Relaxed point defects in SiO2 (Cm)

Each is one defect in a periodic cell, named by the atoms that it adds and removes. Nearby atoms may have rearranged, and its site needn't be the most stable one. Unless it was free, the lattice is the bulk crystal's, which may come from another functional.

Al in place of one Si atom (AlO48Si23, charge -1), relaxed in HSE06:
72
Lattice="-10.4366 0 0.0175 -2.833 7.5412 -8.5922 -2.833 -7.5412 -8.5922" pbc="T T T"
Si -5.535 -1.534 -14.014
Al -5.473 1.585 -14.008
Si -8.63 -1.522 -13.87
Si -8.635 1.548 -13.851
O -5.024 -0.067 -13.799
O -9.09 -0.001 -13.644
O -7.076 -1.741 -13.52
O -7.121 1.782 -13.482
O -4.625 -2.587 -13.204
O -4.41 2.562 -13.093
O -9.503 -2.457 -12.899
O -9.598 2.443 -12.905
Si -9.691 -3.826 -12.084
Si -4.473 -3.698 -12.071
Si -9.704 3.811 -12.073
Si -4.428 3.713 -12.033
O -5.813 -3.815 -11.201
O -11.046 -3.7 -11.248
O -11.041 3.754 -11.197
O -5.808 3.813 -11.21
O -8.44 -4.116 -11.124
O -13.657 -3.31 -11.122
O -8.436 4.07 -11.125
O -13.671 3.484 -10.959
Si -7.105 -3.884 -10.263
Si -12.329 -3.665 -10.288
Si -7.092 3.847 -10.278
Si -12.292 3.703 -10.201
O -12.483 -5.114 -9.619
O -7.218 -2.487 -9.461
O -7.201 2.45 -9.467
O -12.353 5.102 -9.407
O -6.978 -5.102 -9.225
O -12.127 -2.499 -9.187
O -12.108 2.465 -9.181
O -6.962 5.059 -9.218
O -4.466 -5.778 -8.893
O -4.437 5.755 -8.881
O -9.63 1.71 -8.765
O -9.644 -1.754 -8.743
O -7.652 -0.021 -8.741
O -6.378 7.524 -8.574
Si -2.882 -5.971 -8.546
Si -8.063 -1.557 -8.473
O -11.598 -0.017 -8.474
Si -8.051 1.521 -8.487
Si -2.875 6.011 -8.51
Si -5.969 -6.009 -8.359
Si -5.957 5.982 -8.374
Si -11.187 -1.571 -8.286
Si -11.168 1.532 -8.296
O -2.553 -5.505 -7.083
O -7.738 1.91 -6.951
O -2.639 5.577 -6.985
O -7.732 -1.936 -6.942
O -6.121 -5.61 -6.81
O -6.074 5.588 -6.813
O -11.346 -1.984 -6.735
O -11.311 1.971 -6.747
Si -7.894 -1.542 -5.386
Si -7.89 1.525 -5.393
Si -11.023 -1.544 -5.212
O -7.443 -0.007 -5.173
Si -11.006 1.538 -5.221
O -9.436 -1.71 -4.95
O -11.433 0.004 -5.031
O -9.426 1.712 -4.937
O -6.957 -2.479 -4.499
O -6.952 2.475 -4.518
O -1.403 -2.377 -4.153
O -1.392 2.415 -4.19
O -10.116 0.008 -0.184

Al in place of one Si atom (AlO48Si23, atomic moments summing to 0.9 μB), loosely relaxed in HSE06:
72
Lattice="-10.4366 0 0.0175 -2.833 7.5412 -8.5922 -2.833 -7.5412 -8.5922" pbc="T T T"
Si -5.533 -1.522 -14.037
Al -5.498 1.702 -14.031
Si -8.653 -1.471 -13.865
O -4.908 0.004 -13.877
Si -8.68 1.579 -13.9
O -7.058 -1.595 -13.552
O -9.133 0.041 -13.649
O -7.136 1.761 -13.574
O -4.607 -2.476 -13.165
O -4.448 2.701 -13.173
O -9.586 2.508 -12.956
O -9.46 -2.401 -12.852
Si -9.677 -3.795 -12.081
Si -4.455 -3.649 -12.056
Si -9.736 3.827 -12.055
Si -4.463 3.776 -12.007
O -11.027 -3.663 -11.231
O -5.803 -3.741 -11.207
O -11.11 3.693 -11.243
O -5.873 3.802 -11.237
O -8.417 -4.095 -11.141
O -13.635 -3.279 -11.112
O -8.502 4.017 -11.051
O -13.735 3.411 -10.945
Si -7.094 -3.883 -10.266
Si -12.307 -3.645 -10.276
Si -7.129 3.805 -10.255
Si -12.328 3.592 -10.22
O -12.465 -5.116 -9.631
O -7.187 2.388 -9.481
O -7.213 -2.538 -9.391
O -12.366 4.966 -9.372
O -6.943 -5.165 -9.312
O -12.135 2.341 -9.23
O -6.976 5.01 -9.187
O -12.131 -2.542 -9.115
O -4.436 -5.779 -8.858
O -9.636 1.709 -8.781
O -4.442 5.647 -8.847
Si -2.861 -6.072 -8.671
O -7.702 -0.067 -8.744
O -9.642 -1.868 -8.623
Si -2.882 5.96 -8.591
O -6.326 7.485 -8.591
Si -8.062 1.483 -8.491
Si -5.968 -6.038 -8.393
Si -8.061 -1.603 -8.407
O -11.554 -0.073 -8.406
Si -5.965 5.934 -8.36
Si -11.16 1.487 -8.296
Si -11.183 -1.629 -8.196
O -2.414 -5.827 -7.143
O -7.74 1.902 -6.967
O -2.563 5.756 -7.015
O -6.159 -5.605 -6.859
O -7.674 -1.925 -6.878
O -11.325 1.998 -6.77
O -6.082 5.586 -6.789
O -11.409 -2.018 -6.643
Si -7.892 1.562 -5.4
Si -7.883 -1.497 -5.337
Si -11.024 -1.497 -5.156
Si -11.003 1.585 -5.242
O -7.445 0.04 -5.135
O -11.432 0.055 -5.011
O -9.435 -1.673 -4.932
O -9.429 1.769 -4.948
O -6.959 2.543 -4.549
O -6.961 -2.413 -4.408
O -11.831 2.506 -4.224
O -1.381 -2.292 -4.038
O -10.143 -0.07 -0.422
